Relaxed structures from a DFT study of interstitial H next to interstitial H in ZnS (F-43m)

They can include metastable forms and reference structures, such as a clean host or a free molecule. Learned potentials proposed many of the starting structures, and made any amorphous part.

A periodic cell (H2S128Zn128, charge +2), relaxed in r2SCAN:
258
Lattice="-10.7803 10.7803 10.7803 10.7803 -10.7803 10.7803 10.7803 10.7803 -10.7803" pbc="T T T"
S 9.43 6.731 -6.733
S 12.122 9.42 -6.743
S 9.367 12.09 -6.731
Zn 10.781 5.384 -5.385
Zn 8.088 8.064 -5.375
Zn 13.483 8.073 -5.382
Zn 10.805 10.747 -5.381
Zn 8.039 13.507 -5.367
S 14.808 4.061 -4.057
S 9.431 4.043 -4.041
S 6.734 6.731 -4.036
S 12.124 6.742 -4.042
S 9.43 9.439 -4.048
S 6.736 12.127 -4.043
S 4.04 14.818 -4.041
Zn 5.396 2.698 -2.699
Zn 10.775 2.7 -2.692
Zn 8.088 5.388 -2.693
Zn 13.465 5.398 -2.691
Zn 5.396 8.091 -2.699
Zn 10.778 8.085 -2.693
Zn 8.087 10.782 -2.689
Zn 5.385 13.478 -2.689
Zn 2.693 16.166 -2.691
S 17.5 4.049 -1.365
S 9.431 6.741 -1.351
S 6.739 9.436 -1.35
S 4.041 1.347 -1.349
S 9.433 1.355 -1.341
S 14.823 1.35 -1.344
S 6.738 4.04 -1.348
S 12.125 4.048 -1.348
S 4.043 6.742 -1.349
S 12.125 9.433 -1.349
S 4.043 12.13 -1.349
S 1.348 14.821 -1.349
S 6.737 14.82 -1.346
Zn 18.44 2.221 -0.425
Zn 0.156 5.549 -0.107
Zn 5.396 0.002 0.002
Zn 10.772 0.007 0.009
Zn 2.717 2.727 -0.045
Zn 8.087 2.699 0.003
Zn 13.452 2.693 -0.005
Zn 5.409 5.401 -0.016
Zn 10.776 5.395 -0.001
Zn 16.135 5.399 0.024
Zn 2.738 8.142 -0.022
Zn 8.088 8.089 -0.004
Zn 0.005 10.797 -0.003
Zn 5.404 10.797 -0.006
Zn 2.697 13.478 -0.001
Zn 0.003 16.16 0.001
Zn 2.709 18.844 0.003
S 4.037 -1.341 1.345
S 9.429 -1.346 1.348
S 1.353 1.31 1.283
S 6.737 1.348 1.348
S 4.049 4.038 1.338
S 9.433 4.045 1.345
S 14.805 4.045 1.345
S 6.738 6.741 1.346
S 12.126 6.741 1.343
S 9.433 9.434 1.344
S 1.35 12.133 1.349
S 6.744 12.135 1.348
S 4.043 14.823 1.346
S 1.352 17.512 1.345
S 12.126 1.35 1.352
S 17.472 1.293 1.376
S 1.39 6.8 1.365
S -1.345 9.446 1.35
S 4.062 9.456 1.353
S -1.343 14.824 1.353
S -1.235 4.265 1.46
Zn -0.466 2.194 2.231
Zn 2.826 5.498 2.625
Zn 10.775 -2.692 2.694
Zn 18.812 -0.117 2.706
Zn 2.704 -0.034 2.721
Zn 8.088 0 2.696
Zn 13.457 0.002 2.703
Zn 5.412 2.695 2.698
Zn 10.774 2.698 2.694
Zn 16.12 2.715 2.7
Zn 8.09 5.391 2.687
Zn 13.456 5.402 2.701
Zn 0.011 8.146 2.706
Zn 5.422 8.116 2.688
Zn 10.779 8.088 2.69
Zn -2.698 10.797 2.7
Zn 2.705 10.801 2.694
Zn 8.094 10.788 2.687
Zn 0.002 13.477 2.697
Zn 5.392 13.48 2.69
Zn -2.695 16.16 2.699
Zn 2.699 16.164 2.696
Zn 0.003 18.829 2.698
Zn -2.803 5.549 2.851
H 0.835 3.36 3.521
S 4.043 -4.039 4.039
S 9.427 -4.039 4.041
S 6.736 -1.348 4.04
S 12.12 -1.348 4.046
S 4.04 1.349 4.036
S 9.43 1.35 4.04
S 14.821 1.346 4.045
S 6.741 4.045 4.042
S 12.127 4.039 4.039
S 17.494 4.05 4.043
S 9.437 6.731 4.032
S 6.753 9.447 4.047
S -1.347 12.133 4.046
S 4.049 12.138 4.046
S -4.044 14.821 4.043
S 1.346 14.826 4.041
S 17.483 -1.386 4.067
S -1.33 6.8 4.085
S 4.082 6.776 4.067
S 1.36 9.457 4.056
S 1.547 4.242 4.241
Zn 8.085 -2.692 5.387
Zn 13.472 -2.691 5.387
Zn 5.402 -0.01 5.394
Zn 10.777 0.006 5.387
Zn 16.155 0 5.403
Zn 8.09 2.694 5.391
Zn 13.466 2.698 5.393
Zn 5.425 5.397 5.4
Zn 10.778 5.382 5.383
Zn 16.138 5.41 5.414
Zn -2.718 8.142 5.434
Zn 2.705 8.118 5.4
Zn 8.09 8.071 5.37
Zn -0.002 10.801 5.4
Zn 5.389 10.783 5.381
Zn -2.696 13.478 5.392
Zn 2.686 13.477 5.381
Zn 8.08 13.473 5.368
Zn -5.387 16.166 5.388
Zn 2.823 2.631 5.518
Zn -0.071 5.497 5.521
S 6.737 -4.042 6.743
S 12.121 -4.038 6.736
S 4.041 -1.345 6.736
S 9.426 -1.34 6.733
S 14.816 -1.349 6.742
S 1.341 1.349 6.736
S 6.736 1.35 6.736
S 12.125 1.349 6.735
S -1.357 4.037 6.744
S 9.433 4.041 6.735
S -4.044 6.742 6.739
S 6.753 6.746 6.746
S 12.137 6.723 6.724
S 4.053 9.446 6.749
S 9.454 9.407 6.711
S -4.044 12.13 6.738
S 1.351 12.138 6.744
S 6.741 12.131 6.739
S -6.736 14.818 6.735
S 4.089 4.068 6.784
S 1.371 6.775 6.776
S -1.342 9.456 6.757
Zn 8.077 10.709 8.012
Zn 5.333 13.469 8.029
Zn 8.109 -5.381 8.05
Zn 13.499 -5.37 8.054
Zn 5.391 -2.688 8.087
Zn 10.785 -2.669 8.065
Zn 2.698 -0.01 8.097
Zn 8.087 0.008 8.085
Zn 13.474 0.011 8.081
Zn 0.002 2.695 8.107
Zn 5.424 2.688 8.119
Zn 10.78 2.697 8.084
Zn -2.712 5.401 8.104
Zn 2.704 5.397 8.121
Zn 8.093 5.382 8.086
Zn 10.784 8.049 8.064
Zn -5.394 8.091 8.091
Zn -0.007 8.115 8.117
Zn 5.387 8.077 8.082
Zn -2.701 10.797 8.1
Zn 2.685 10.783 8.084
S 12.128 -6.73 9.41
S 4.048 -4.042 9.433
S 9.427 -4.027 9.429
S 6.736 -1.34 9.432
S 12.126 -1.338 9.43
S -1.347 1.348 9.432
S 4.04 1.35 9.431
S 9.433 1.351 9.432
S 1.346 4.045 9.436
S 6.753 4.047 9.449
S -6.732 6.731 9.43
S -1.35 6.741 9.433
S 4.051 6.745 9.448
S 9.439 6.732 9.432
S -4.046 9.436 9.435
S 1.352 9.447 9.448
S 6.738 9.432 9.434
S 12.152 9.395 9.398
S 9.461 12.074 9.387
Zn 10.791 10.664 10.728
Zn 2.691 -2.692 10.78
Zn 8.086 -2.66 10.782
Zn 0.001 0 10.783
Zn 5.389 0.008 10.783
Zn -2.692 2.699 10.783
Zn 2.695 2.694 10.785
Zn 8.095 2.694 10.791
Zn -5.389 5.388 10.784
Zn -0.009 5.391 10.785
Zn 5.391 5.382 10.788
Zn -2.699 8.089 10.784
Zn 2.674 8.071 10.785
Zn 8.073 8.053 10.768
Zn 5.316 10.708 10.772
H 8.615 -6.825 11.31
S 6.733 -4.027 12.122
S 4.038 -1.34 12.121
S 1.344 1.35 12.125
S 6.737 1.351 12.128
S -1.351 4.045 12.128
S 4.04 4.041 12.128
S -4.046 6.741 12.126
S 1.337 6.731 12.133
S 6.736 6.732 12.134
S 4.015 9.407 12.149
S 9.429 9.409 12.125
Zn 5.369 -2.669 13.481
Zn 2.692 0.007 13.472
Zn -0.001 2.698 13.47
Zn 5.388 2.697 13.476
Zn -2.696 5.395 13.471
Zn 2.688 5.382 13.473
Zn 5.368 8.049 13.479
Zn -5.389 8.085 13.473
S 4.041 -4.038 14.817
S 1.35 -1.348 14.816
S 6.734 -1.338 14.821
S 4.04 1.349 14.82
S -1.344 1.35 14.821
S -4.044 4.048 14.82
S 1.343 4.039 14.823
S 4.028 6.723 14.832
Zn 2.691 -2.69 16.168
Zn 0.008 0.002 16.153
Zn 5.386 0.011 16.17
Zn 2.697 2.698 16.162
Zn -5.386 5.398 16.16
Zn 0.006 5.402 16.151
S 4.046 -1.349 17.512
S 1.349 1.346 17.516
S -1.35 4.045 17.5
Zn 0.005 2.715 18.815
Zn 2.707 0 18.85

A periodic cell (H2S128Zn128, charge +2), relaxed in HSE06:
258
Lattice="-10.8504 10.8504 10.8504 10.8504 -10.8504 10.8504 10.8504 10.8504 -10.8504" pbc="T T T"
S 12.2 9.478 -6.787
S 9.423 12.164 -6.783
Zn 8.14 8.113 -5.41
Zn 13.571 8.123 -5.417
Zn 10.875 10.814 -5.418
Zn 8.091 13.593 -5.405
S 9.492 4.067 -4.068
S 14.903 4.085 -4.085
S 6.777 6.772 -4.063
S 12.203 6.783 -4.069
S 9.491 9.498 -4.076
S 6.78 12.205 -4.072
S 4.065 14.912 -4.067
Zn 10.844 2.716 -2.71
Zn 8.14 5.421 -2.711
Zn 13.552 5.43 -2.708
Zn 5.431 8.142 -2.717
Zn 10.848 8.135 -2.711
Zn 8.139 10.851 -2.708
Zn 5.42 13.564 -2.707
Zn 2.71 16.269 -2.709
S 14.92 1.357 -1.353
S 6.781 4.064 -1.357
S 12.203 4.072 -1.357
S 17.614 4.069 -1.373
S 4.069 6.785 -1.358
S 9.492 6.782 -1.36
S 6.783 9.497 -1.36
S 12.203 9.491 -1.358
S 4.069 12.207 -1.358
S 1.356 14.915 -1.358
S 6.78 14.915 -1.356
S 4.074 17.623 -1.36
S 9.493 1.362 -1.349
Zn 18.554 2.224 -0.433
Zn 0.163 5.588 -0.11
Zn 5.429 0 0.003
Zn 10.841 0.006 0.01
Zn 2.732 2.742 -0.045
Zn 8.139 2.714 0.003
Zn 13.54 2.708 -0.005
Zn 5.444 5.435 -0.017
Zn 10.845 5.428 -0.001
Zn 16.24 5.43 0.025
Zn 8.141 8.14 -0.005
Zn 13.559 8.138 0
Zn 2.758 8.195 -0.023
Zn 0.005 10.866 -0.003
Zn 5.44 10.867 -0.007
Zn 2.714 13.564 -0.001
Zn 0.003 16.262 0.001
Zn 5.426 16.271 0.003
Zn 2.727 18.964 0.003
S 1.354 1.314 1.286
S 4.073 4.063 1.347
S 4.061 -1.352 1.354
S 9.489 -1.357 1.357
S 17.582 1.294 1.381
S 6.779 1.356 1.358
S 12.204 1.357 1.361
S 9.493 4.069 1.353
S 14.901 4.069 1.354
S 1.401 6.844 1.375
S 6.782 6.784 1.353
S 12.204 6.783 1.351
S -1.354 9.505 1.359
S 4.089 9.517 1.361
S 9.494 9.494 1.352
S 1.359 12.21 1.357
S 6.788 12.213 1.356
S -1.352 14.918 1.361
S 4.069 14.918 1.355
S 1.36 17.623 1.354
S -1.24 4.296 1.473
Zn -0.475 2.202 2.239
Zn 2.852 5.539 2.642
Zn 10.844 -2.712 2.712
Zn 18.928 -0.126 2.722
Zn 2.719 -0.036 2.738
Zn 8.139 -0.002 2.714
Zn 13.543 -0.001 2.721
Zn 5.445 2.711 2.716
Zn 10.843 2.714 2.712
Zn 16.224 2.729 2.716
Zn 8.141 5.424 2.703
Zn 13.543 5.435 2.719
Zn 10.849 8.139 2.707
Zn 0.012 8.199 2.725
Zn 5.46 8.169 2.705
Zn -2.717 10.866 2.718
Zn 2.723 10.87 2.71
Zn 8.147 10.857 2.704
Zn 0.001 13.563 2.714
Zn 5.427 13.566 2.707
Zn -2.713 16.262 2.716
Zn 2.717 16.267 2.714
Zn 0.002 18.949 2.715
Zn -2.823 5.588 2.876
H 0.851 3.414 3.562
S 4.068 -4.067 4.066
S 9.488 -4.068 4.067
S 6.779 -1.359 4.066
S 12.198 -1.359 4.072
S 17.594 -1.4 4.094
S 4.065 1.355 4.062
S 9.491 1.356 4.066
S 14.917 1.353 4.07
S 6.784 4.069 4.067
S 12.206 4.063 4.065
S 17.607 4.075 4.069
S -1.339 6.844 4.115
S 4.112 6.822 4.095
S 9.498 6.772 4.057
S 1.369 9.518 4.083
S 6.798 9.508 4.073
S -1.356 12.21 4.072
S 4.075 12.215 4.072
S -4.071 14.915 4.069
S 1.354 14.921 4.067
S -1.36 17.623 4.073
S 1.57 4.282 4.283
Zn 8.137 -2.713 5.422
Zn 13.559 -2.71 5.421
Zn 5.437 -0.013 5.429
Zn 10.846 0.005 5.422
Zn 16.259 -0.002 5.438
Zn 8.142 2.708 5.426
Zn 13.553 2.713 5.427
Zn 5.462 5.429 5.435
Zn 10.847 5.415 5.418
Zn 16.242 5.443 5.45
Zn 8.142 8.12 5.402
Zn 2.723 8.171 5.436
Zn -0.003 10.87 5.436
Zn 5.424 10.852 5.415
Zn -2.715 13.564 5.428
Zn 2.701 13.562 5.415
Zn 8.132 13.559 5.403
Zn -5.422 16.268 5.423
Zn 0 16.267 5.43
Zn -2.737 8.195 5.471
Zn 2.845 2.644 5.558
Zn -0.071 5.539 5.565
S 6.782 -4.071 6.788
S 12.2 -4.066 6.78
S 4.067 -1.357 6.781
S 9.486 -1.351 6.776
S 14.912 -1.359 6.785
S 1.349 1.355 6.779
S 6.779 1.355 6.78
S 12.203 1.356 6.778
S -1.366 4.063 6.787
S 4.117 4.092 6.83
S 9.494 4.065 6.779
S -4.072 6.785 6.783
S 1.381 6.822 6.826
S 6.797 6.787 6.79
S 12.215 6.763 6.766
S -1.352 9.517 6.803
S 4.08 9.507 6.793
S 9.516 9.464 6.752
S -4.072 12.207 6.782
S 1.359 12.215 6.788
S 6.784 12.207 6.783
S -6.781 14.912 6.778
Zn 8.162 -5.42 8.103
Zn 13.587 -5.407 8.105
Zn 5.427 -2.709 8.14
Zn 10.855 -2.687 8.116
Zn 8.14 0.005 8.138
Zn 13.562 0.01 8.133
Zn 10.85 2.712 8.136
Zn 8.145 5.414 8.139
Zn -5.431 8.142 8.145
Zn 5.421 8.126 8.134
Zn 10.854 8.096 8.114
Zn 8.128 10.77 8.058
Zn 2.702 10.852 8.137
Zn -5.42 13.564 8.134
Zn 5.365 13.556 8.079
Zn 2.716 -0.013 8.151
Zn 0.002 2.711 8.158
Zn 5.46 2.703 8.174
Zn -2.731 5.435 8.158
Zn 2.722 5.429 8.175
Zn -0.009 8.169 8.173
Zn -2.721 10.867 8.153
S 9.518 12.145 9.445
S 12.206 -6.775 9.47
S 4.074 -4.072 9.495
S 9.489 -4.056 9.49
S 6.78 -1.353 9.494
S 12.204 -1.348 9.49
S -1.356 1.356 9.492
S 4.067 1.355 9.493
S 9.494 1.357 9.493
S 1.354 4.069 9.497
S 6.797 4.071 9.511
S -1.36 6.784 9.495
S 4.076 6.787 9.51
S 9.499 6.773 9.493
S -4.074 9.497 9.497
S 1.36 9.508 9.512
S 6.78 9.49 9.494
S 12.231 9.45 9.457
S -6.785 12.205 9.493
Zn 8.124 8.102 10.837
Zn 10.859 10.724 10.791
Zn 5.345 10.77 10.842
Zn 8.14 -2.68 10.853
Zn 0 -0.002 10.852
Zn 5.424 0.005 10.853
Zn -2.71 2.714 10.852
Zn 2.712 2.708 10.855
Zn 8.148 2.709 10.861
Zn -0.01 5.424 10.855
Zn 5.425 5.414 10.858
Zn -2.719 8.14 10.854
Zn 2.689 8.119 10.855
H 8.682 -6.849 11.394
S 6.777 -4.056 12.202
S 4.063 -1.351 12.2
S 1.353 1.356 12.204
S 6.78 1.357 12.207
S -1.36 4.069 12.207
S 4.065 4.065 12.207
S -4.073 6.782 12.205
S 1.344 6.772 12.212
S 6.779 6.773 12.213
S 4.038 9.463 12.229
S 9.489 9.467 12.202
Zn 5.403 -2.687 13.569
Zn 2.708 0.005 13.559
Zn -0.002 2.714 13.557
Zn 5.423 2.712 13.563
Zn -2.715 5.428 13.558
Zn 2.704 5.415 13.56
Zn -5.425 8.136 13.561
Zn 5.401 8.096 13.567
S 4.066 -4.066 14.913
S 1.359 -1.359 14.912
S 6.777 -1.348 14.918
S -1.353 1.357 14.917
S 4.065 1.356 14.917
S -4.07 4.072 14.917
S 1.351 4.063 14.919
S 4.053 6.763 14.929
Zn 2.708 -2.71 16.272
Zn 0.008 -0.001 16.257
Zn 5.419 0.01 16.275
Zn 2.714 2.713 16.266
Zn -5.421 5.43 16.265
Zn 0.006 5.435 16.256
S 4.072 -1.359 17.626
S 1.356 1.353 17.63
S -1.359 4.069 17.614
Zn 0.002 2.73 18.938
Zn 2.724 -0.002 18.972

A periodic cell (H2S128Zn128, charge +2), relaxed in HSE06:
258
Lattice="-10.8504 10.8504 10.8504 10.8504 -10.8504 10.8504 10.8504 10.8504 -10.8504" pbc="T T T"
Zn 8.23 10.676 -8.031
S 6.77 9.453 -6.758
H 7.182 14.375 -6.11
Zn 8.153 8.095 -5.393
Zn 5.423 10.819 -5.422
S 4.068 4.066 -4.068
S 14.915 4.071 -4.072
S 6.774 6.772 -4.06
S 12.206 6.781 -4.072
S 4.068 9.496 -4.065
S 9.5 9.49 -4.062
S 6.778 12.175 -4.033
Zn 5.426 2.712 -2.713
Zn 2.719 5.427 -2.718
Zn 8.133 5.415 -2.706
Zn 13.558 5.428 -2.719
Zn 5.418 8.125 -2.708
Zn 10.86 8.123 -2.699
Zn 2.706 10.853 -2.707
Zn 5.417 13.593 -2.677
Zn 2.69 16.286 -2.691
Zn 8.146 10.785 -2.642
S 4.072 1.356 -1.356
S 9.49 1.357 -1.358
S 14.891 1.381 -1.38
S 1.362 4.068 -1.358
S 6.779 4.065 -1.354
S 12.184 4.077 -1.376
S 4.065 6.779 -1.353
S 9.485 6.782 -1.359
S 1.357 9.496 -1.355
S 4.071 12.209 -1.361
S 6.765 9.473 -1.333
Zn 5.429 0.005 0.003
Zn 2.729 2.718 -0.007
Zn 8.133 2.711 0.001
Zn 13.487 2.715 -0.017
Zn 5.428 5.424 -0.001
Zn 10.832 5.428 -0.004
Zn 0.049 5.467 -0.025
Zn 2.723 8.15 -0.003
Zn 8.137 8.123 0.017
Zn 0.002 10.855 0
Zn 5.419 10.856 0.011
Zn 2.71 13.562 0.003
Zn -0.001 16.267 0.002
S 14.85 4.11 1.3
S 12.182 6.8 1.341
S 1.366 17.62 1.348
S -1.334 20.322 1.345
S 9.491 -1.359 1.358
S 14.896 -1.376 1.383
S 1.368 1.353 1.354
S 6.782 1.356 1.358
S 12.187 1.355 1.356
S -1.318 4.091 1.354
S 4.072 4.068 1.357
S 9.489 4.07 1.355
S 1.37 6.795 1.365
S 6.777 6.776 1.363
S -1.355 9.495 1.358
S 4.07 9.498 1.361
S 9.484 9.5 1.354
S 1.357 12.206 1.356
S 6.779 12.207 1.357
S -1.356 14.916 1.357
S 4.07 14.914 1.355
S 17.831 1.564 1.585
H 18.614 2.351 2.344
Zn 5.43 -2.713 2.713
Zn 10.834 -2.714 2.72
Zn 2.738 -0.004 2.71
Zn 8.133 0.001 2.713
Zn 13.507 0.002 2.719
Zn 0.075 2.736 2.705
Zn 5.431 2.712 2.711
Zn 10.826 2.718 2.718
Zn 16.024 2.739 2.694
Zn 2.738 5.438 2.706
Zn 8.135 5.424 2.715
Zn 13.502 5.459 2.712
Zn 5.428 8.141 2.711
Zn 10.834 8.15 2.713
Zn 0.018 8.161 2.71
Zn 2.713 10.856 2.711
Zn 8.134 10.854 2.714
Zn 0.001 13.561 2.711
Zn 5.425 13.564 2.713
Zn -2.706 16.256 2.721
Zn 2.718 16.267 2.713
Zn 0.025 18.951 2.715
S 9.489 -4.071 4.073
S 14.913 -4.073 4.075
S 1.393 -1.39 4.054
S 6.782 -1.356 4.067
S 12.198 -1.362 4.076
S -1.263 1.298 4.076
S 14.889 1.338 4.096
S 4.074 1.356 4.069
S 9.491 1.354 4.07
S 1.383 4.073 4.076
S 6.783 4.065 4.067
S 12.197 4.073 4.069
S -1.342 6.793 4.085
S 4.075 6.787 4.074
S 9.493 6.783 4.067
S -4.071 9.5 4.069
S 1.362 9.501 4.075
S 6.782 9.495 4.069
S -1.36 12.209 4.065
S 4.068 12.209 4.069
S -4.071 14.918 4.072
S 1.355 14.919 4.065
S -1.353 17.627 4.069
Zn 10.853 -5.421 5.423
Zn 2.741 -2.738 5.432
Zn 8.137 -2.707 5.421
Zn 13.558 -2.716 5.431
Zn 5.433 -0.001 5.425
Zn 10.838 0.001 5.429
Zn 2.74 2.707 5.435
Zn 8.135 2.712 5.426
Zn 13.52 2.726 5.448
Zn 0.042 5.434 5.411
Zn 5.429 5.417 5.416
Zn 10.838 5.433 5.432
Zn 2.716 8.14 5.421
Zn 8.14 8.14 5.416
Zn -2.719 8.162 5.428
Zn 5.42 10.848 5.41
Zn -5.43 10.858 5.429
Zn -0.012 10.853 5.414
Zn -2.717 13.56 5.424
Zn 2.711 13.566 5.414
Zn -5.427 16.265 5.428
Zn 0.004 16.266 5.427
Zn 0.11 -0.086 5.466
Zn -2.242 2.266 5.875
S 9.494 -6.779 6.782
S 6.777 -4.062 6.776
S 12.207 -4.069 6.784
S 4.071 -1.354 6.779
S 9.491 -1.357 6.783
S 1.374 1.359 6.799
S 6.781 1.359 6.78
S 12.198 1.353 6.788
S -1.306 4.086 6.828
S 4.076 4.073 6.786
S 9.495 4.066 6.781
S 14.908 4.071 6.79
S -4.067 6.797 6.796
S 1.361 6.785 6.787
S 6.794 6.769 6.769
S 12.2 6.786 6.785
S -6.785 9.498 6.784
S -1.356 9.497 6.783
S 4.071 9.497 6.786
S 9.493 9.494 6.782
S -4.071 12.206 6.781
S 1.34 12.218 6.766
S 6.78 12.209 6.768
S -1.366 14.922 6.775
Zn 8.149 -5.397 8.111
Zn 5.428 -2.703 8.132
Zn 10.855 -2.704 8.133
Zn 8.139 0.008 8.132
Zn 5.433 2.711 8.139
Zn 10.84 2.712 8.144
Zn 2.725 5.429 8.136
Zn 8.141 5.414 8.138
Zn -0.006 8.14 8.135
Zn 5.428 8.097 8.095
Zn 10.847 8.141 8.142
Zn 2.665 10.847 8.091
Zn -8.135 10.857 8.141
Zn -2.718 10.855 8.137
Zn 8.143 10.868 8.1
Zn -0.024 13.564 8.127
Zn 5.436 13.57 8.096
Zn 2.734 -0.008 8.155
Zn 0.072 2.711 8.213
Zn -2.738 5.434 8.173
Zn -5.434 8.162 8.16
S 6.767 -6.76 9.471
S 4.058 -4.056 9.483
S 9.496 -4.064 9.494
S 1.353 -1.352 9.492
S 6.777 -1.344 9.485
S -1.353 1.357 9.496
S 4.074 1.363 9.498
S 9.491 1.355 9.497
S -4.067 4.07 9.51
S 1.386 4.089 9.525
S 6.784 4.068 9.495
S 12.202 4.063 9.497
S -6.781 6.781 9.494
S -1.356 6.782 9.493
S 4.075 6.79 9.5
S 9.495 6.778 9.493
S -9.492 9.493 9.494
S -4.065 9.5 9.499
S 1.357 9.495 9.495
S 6.806 9.474 9.475
Zn 5.087 10.515 10.513
Zn 8.246 -8.022 10.698
Zn 5.416 -5.393 10.822
Zn 2.706 -2.702 10.849
Zn 8.146 -2.678 10.824
Zn 5.423 5.408 10.846
Zn 2.667 8.095 10.849
Zn -0.022 10.843 10.844
Zn -10.826 10.851 10.848
Zn 0.006 -0.005 10.862
Zn 5.429 0.009 10.85
Zn -2.709 2.707 10.868
Zn 2.731 2.707 10.871
Zn 8.138 2.71 10.853
Zn -5.434 5.434 10.865
Zn -0.013 5.424 10.861
Zn -8.134 8.138 10.852
Zn -2.717 8.139 10.854
Zn 8.145 8.096 10.864
S 6.763 -4.033 12.181
S 4.059 -1.342 12.198
S 1.353 1.362 12.207
S 6.782 1.357 12.208
S -1.359 4.068 12.211
S 4.075 4.071 12.217
S -4.067 6.782 12.207
S 1.343 6.772 12.223
S 6.784 6.765 12.208
S -6.775 9.491 12.202
Zn 8.231 -5.287 13.459
Zn 5.411 -2.67 13.56
Zn 2.707 0.01 13.564
Zn 8.139 0.007 13.56
Zn 0 2.714 13.566
Zn 5.429 2.709 13.568
Zn -2.716 5.427 13.565
Zn 2.709 5.413 13.571
Zn 5.431 8.085 13.565
S 6.535 -6.518 14.741
S 4.007 -4.008 14.898
S 1.333 -1.334 14.912
S -1.363 1.363 14.917
S 4.068 1.356 14.919
S -4.07 4.07 14.918
S 1.354 4.066 14.924
S -6.772 6.771 14.913
Zn 2.665 -2.664 16.289
Zn -0.012 0.015 16.275
Zn -2.708 2.724 16.263
Zn 2.716 2.713 16.273
Zn -5.42 5.424 16.271
Zn 5.266 -5.255 16.379
S 1.36 1.354 17.628
Zn 0.023 2.724 18.964
S -1.339 1.346 20.327
